Relaxed crystal structures

Li2AgPb (F-43m), relaxed in PBE:
{"group": "F-43m", "cell": {"a": 6.762}, "sites": [["Li", "4a", 0, 0, 0], ["Li", "4c", 0.25, 0.25, 0.25], ["Ag", "4b", 0.5, 0.5, 0.5], ["Pb", "4d", 0.75, 0.75, 0.75]]}

Li2AlSi (F-43m), relaxed in PBE:
{"group": "F-43m", "cell": {"a": 6.234}, "sites": [["Li", "4a", 0, 0, 0], ["Li", "4c", 0.25, 0.25, 0.25], ["Al", "4b", 0.5, 0.5, 0.5], ["Si", "4d", 0.75, 0.75, 0.75]]}

Li2AlB (F-43m), relaxed in PBE:
{"group": "F-43m", "cell": {"a": 5.554}, "sites": [["Li", "4a", 0, 0, 0], ["Li", "4c", 0.25, 0.25, 0.25], ["Al", "4b", 0.5, 0.5, 0.5], ["B", "4d", 0.75, 0.75, 0.75]]}

NaLi2Si (F-43m), relaxed in PBE:
{"group": "F-43m", "cell": {"a": 6.668}, "sites": [["Li", "4a", 0, 0, 0], ["Li", "4c", 0.25, 0.25, 0.25], ["Na", "4b", 0.5, 0.5, 0.5], ["Si", "4d", 0.75, 0.75, 0.75]]}
